Relaxed structures: Zn2SnSeS3

In Zn2SnSeS3, every Sn atom was replaced by Ge or Pb. Each began in the structure of Zn2SnSeS3, and the atoms and the lattice relaxed within its symmetry.

Zn2SnSeS3 (Cm), relaxed in LDA (VASP):
{"group": "Cm", "cell": {"a": 7.519, "b": 7.592, "c": 6.491, "beta": 124.64}, "sites": [["S", "2a", 0.3535, 0.5, 0.2515], ["S", "4b", 0.3744, 0.2322, 0.7534], ["Se", "2a", 0.4008, 0, 0.235], ["Sn", "2a", 0.4939, 0.5, 0.9975], ["Zn", "4b", 0.0014, 0.2454, 0.5046]]}

Zn2SnSeS3 (Cm), relaxed in r2SCAN+SOC (our DFT code):
{"group": "Cm", "cell": {"a": 7.729, "b": 7.811, "c": 6.612, "beta": 125.01}, "sites": [["S", "2a", 0.3656, 0.5, 0.2552], ["S", "4b", 0.3723, 0.242, 0.7494], ["Se", "2a", 0.3929, 0, 0.2397], ["Sn", "2a", 0.4941, 0.5, 0.9972], ["Zn", "4b", 0.0013, 0.2452, 0.5046]]}

Zn2SnSeS3 (Cm), relaxed in SCAN+rVV10 (VASP):
{"group": "Cm", "cell": {"a": 7.646, "b": 7.725, "c": 6.572, "beta": 124.82}, "sites": [["S", "2a", 0.3601, 0.5, 0.2534], ["S", "4b", 0.3733, 0.2382, 0.7512], ["Se", "2a", 0.3961, 0, 0.2386], ["Sn", "2a", 0.4944, 0.5, 0.9979], ["Zn", "4b", 0.0014, 0.2453, 0.5039]]}

Zn2SnSeS3 (Cm), relaxed in PBE0 (VASP):
{"group": "Cm", "cell": {"a": 7.774, "b": 7.864, "c": 6.608, "beta": 125.2}, "sites": [["S", "2a", 0.3679, 0.5, 0.2541], ["S", "4b", 0.3729, 0.2449, 0.751], ["Se", "2a", 0.3898, 0, 0.2379], ["Sn", "2a", 0.4942, 0.5, 0.9971], ["Zn", "4b", 0.0012, 0.2455, 0.5044]]}

Zn2SnSeS3 (Cm), relaxed in PBEsol+D3 (SIESTA):
{"group": "Cm", "cell": {"a": 7.541, "b": 7.592, "c": 6.554, "beta": 124.77}, "sites": [["S", "2a", 0.3423, 0.5, 0.2429], ["S", "4b", 0.3788, 0.2256, 0.7593], ["Se", "2a", 0.4041, 0, 0.2303], ["Sn", "2a", 0.493, 0.5, 0.9975], ["Zn", "4b", 0.0015, 0.2439, 0.5053]]}

Zn2GeSeS3 (Cm), relaxed in PBEsol (our DFT code):
{"group": "Cm", "cell": {"a": 7.648, "b": 7.767, "c": 6.289, "beta": 126.58}, "sites": [["Ge", "2a", 0.4934, 0.5, 0.9965], ["S", "2a", 0.3678, 0.5, 0.2392], ["S", "4b", 0.3805, 0.2539, 0.7658], ["Se", "2a", 0.3744, 0, 0.2237], ["Zn", "4b", 0.0017, 0.245, 0.5045]]}

Zn2GeSeS3 (Cm), relaxed in r2SCAN (our DFT code):
{"group": "Cm", "cell": {"a": 7.752, "b": 7.862, "c": 6.333, "beta": 126.89}, "sites": [["Ge", "2a", 0.4933, 0.5, 0.9962], ["S", "2a", 0.3744, 0.5, 0.241], ["S", "4b", 0.3793, 0.2591, 0.7631], ["Se", "2a", 0.3698, 0, 0.2271], ["Zn", "4b", 0.002, 0.2449, 0.5048]]}

Zn2GeSeS3 (Cm), relaxed in r2SCAN+SOC (our DFT code):
{"group": "Cm", "cell": {"a": 7.752, "b": 7.861, "c": 6.333, "beta": 126.88}, "sites": [["Ge", "2a", 0.4932, 0.5, 0.9962], ["S", "2a", 0.3744, 0.5, 0.241], ["S", "4b", 0.3793, 0.2591, 0.7631], ["Se", "2a", 0.3699, 0, 0.2271], ["Zn", "4b", 0.002, 0.2449, 0.5048]]}

Zn2GeSeS3 (Cm), relaxed in PBEsol+D3 (SIESTA):
{"group": "Cm", "cell": {"a": 7.557, "b": 7.662, "c": 6.295, "beta": 126.39}, "sites": [["Ge", "2a", 0.492, 0.5, 0.9961], ["S", "2a", 0.352, 0.5, 0.2287], ["S", "4b", 0.3855, 0.2444, 0.7731], ["Se", "2a", 0.3807, 0, 0.2188], ["Zn", "4b", 0.0021, 0.2431, 0.5051]]}

Zn2PbSeS3 (Cm), relaxed in PBEsol (our DFT code):
{"group": "Cm", "cell": {"a": 7.552, "b": 7.639, "c": 6.685, "beta": 123.33}, "sites": [["Pb", "2a", 0.4954, 0.5, 0.9983], ["S", "2a", 0.3498, 0.5, 0.2628], ["S", "4b", 0.3687, 0.2239, 0.7437], ["Se", "2a", 0.4146, 0, 0.2424], ["Zn", "4b", 0.0014, 0.246, 0.5046]]}

Zn2PbSeS3 (Cm), relaxed in r2SCAN (our DFT code):
{"group": "Cm", "cell": {"a": 7.692, "b": 7.767, "c": 6.752, "beta": 123.85}, "sites": [["Pb", "2a", 0.4952, 0.5, 0.9981], ["S", "2a", 0.3591, 0.5, 0.264], ["S", "4b", 0.3678, 0.2314, 0.7407], ["Se", "2a", 0.4073, 0, 0.2471], ["Zn", "4b", 0.0014, 0.2452, 0.5048]]}

Zn2PbSeS3 (Cm), relaxed in LDA (VASP):
{"group": "Cm", "cell": {"a": 7.453, "b": 7.523, "c": 6.614, "beta": 123.31}, "sites": [["Pb", "2a", 0.4951, 0.5, 0.9985], ["S", "2a", 0.344, 0.5, 0.2607], ["S", "4b", 0.3699, 0.2194, 0.7453], ["Se", "2a", 0.4176, 0, 0.2407], ["Zn", "4b", 0.0018, 0.2458, 0.5048]]}

Zn2PbSeS3 (Cm), relaxed in r2SCAN+SOC (our DFT code):
{"group": "Cm", "cell": {"a": 7.693, "b": 7.768, "c": 6.742, "beta": 123.93}, "sites": [["Pb", "2a", 0.4952, 0.5, 0.9981], ["S", "2a", 0.3592, 0.5, 0.2634], ["S", "4b", 0.368, 0.2318, 0.7411], ["Se", "2a", 0.4065, 0, 0.2467], ["Zn", "4b", 0.0015, 0.2451, 0.5048]]}

Zn2PbSeS3 (Cm), relaxed in SCAN+rVV10 (VASP):
{"group": "Cm", "cell": {"a": 7.605, "b": 7.669, "c": 6.691, "beta": 123.61}, "sites": [["Pb", "2a", 0.4963, 0.5, 0.9991], ["S", "2a", 0.354, 0.5, 0.2626], ["S", "4b", 0.368, 0.2273, 0.7426], ["Se", "2a", 0.4106, 0, 0.2432], ["Zn", "4b", 0.0015, 0.2464, 0.5049]]}

Zn2PbSeS3 (Cm), relaxed in PBE0 (VASP):
{"group": "Cm", "cell": {"a": 7.745, "b": 7.829, "c": 6.73, "beta": 124.21}, "sites": [["Pb", "2a", 0.4956, 0.5, 0.9982], ["S", "2a", 0.3622, 0.5, 0.2611], ["S", "4b", 0.3689, 0.2361, 0.7437], ["Se", "2a", 0.4022, 0, 0.2443], ["Zn", "4b", 0.0011, 0.2454, 0.5045]]}

Zn2PbSeS3 (Cm), relaxed in PBEsol+D3 (SIESTA):
{"group": "Cm", "cell": {"a": 7.404, "b": 7.47, "c": 6.696, "beta": 123.01}, "sites": [["Pb", "2a", 0.4936, 0.5, 0.9974], ["S", "2a", 0.3268, 0.5, 0.2536], ["S", "4b", 0.374, 0.2073, 0.7504], ["Se", "2a", 0.4276, 0, 0.2369], ["Zn", "4b", 0.002, 0.2441, 0.5057]]}

Zn2PbSeS3 (Cm), held on the lattice of Zn2SnSeS3, relaxed in HSE06 (our DFT code):
{"group": "Cm", "cell": {"a": 7.8, "b": 7.894, "c": 6.624, "beta": 125.19}, "sites": [["Pb", "2a", 0.4959, 0.5, 0.9985], ["S", "2a", 0.3601, 0.5, 0.2596], ["S", "4b", 0.3698, 0.2351, 0.745], ["Se", "2a", 0.4025, 0, 0.2429], ["Zn", "4b", 0.0011, 0.2453, 0.5045]]}

Zn2PbSeS3 (Cm), held on the lattice of Zn2SnSeS3, relaxed in PBEsol (our DFT code):
{"group": "Cm", "cell": {"a": 7.622, "b": 7.709, "c": 6.553, "beta": 124.73}, "sites": [["Pb", "2a", 0.4953, 0.5, 0.9988], ["S", "2a", 0.3462, 0.5, 0.2586], ["S", "4b", 0.371, 0.223, 0.7463], ["Se", "2a", 0.4137, 0, 0.2408], ["Zn", "4b", 0.0015, 0.2453, 0.5045]]}

Zn2PbSeS3 (Cm), held on the lattice of Zn2SnSeS3, relaxed in r2SCAN (our DFT code):
{"group": "Cm", "cell": {"a": 7.73, "b": 7.811, "c": 6.612, "beta": 125.01}, "sites": [["Pb", "2a", 0.4951, 0.5, 0.9983], ["S", "2a", 0.3547, 0.5, 0.2604], ["S", "4b", 0.3698, 0.2294, 0.7435], ["Se", "2a", 0.4076, 0, 0.2448], ["Zn", "4b", 0.0015, 0.2448, 0.5047]]}

Zn2PbSeS3 (Cm), held on the lattice of Zn2SnSeS3, relaxed in r2SCAN+SOC (our DFT code):
{"group": "Cm", "cell": {"a": 7.73, "b": 7.811, "c": 6.611, "beta": 125.01}, "sites": [["Pb", "2a", 0.4952, 0.5, 0.9983], ["S", "2a", 0.3552, 0.5, 0.2601], ["S", "4b", 0.3699, 0.2301, 0.7438], ["Se", "2a", 0.4068, 0, 0.2446], ["Zn", "4b", 0.0015, 0.2448, 0.5047]]}

Zn2PbSeS3 (Cm), held on the lattice of Zn2SnSeS3, relaxed in PBEsol+D3 (SIESTA):
{"group": "Cm", "cell": {"a": 7.541, "b": 7.591, "c": 6.554, "beta": 124.77}, "sites": [["Pb", "2a", 0.4937, 0.5, 0.9987], ["S", "2a", 0.3277, 0.5, 0.2492], ["S", "4b", 0.3762, 0.2101, 0.7528], ["Se", "2a", 0.4223, 0, 0.2352], ["Zn", "4b", 0.002, 0.2435, 0.5056]]}
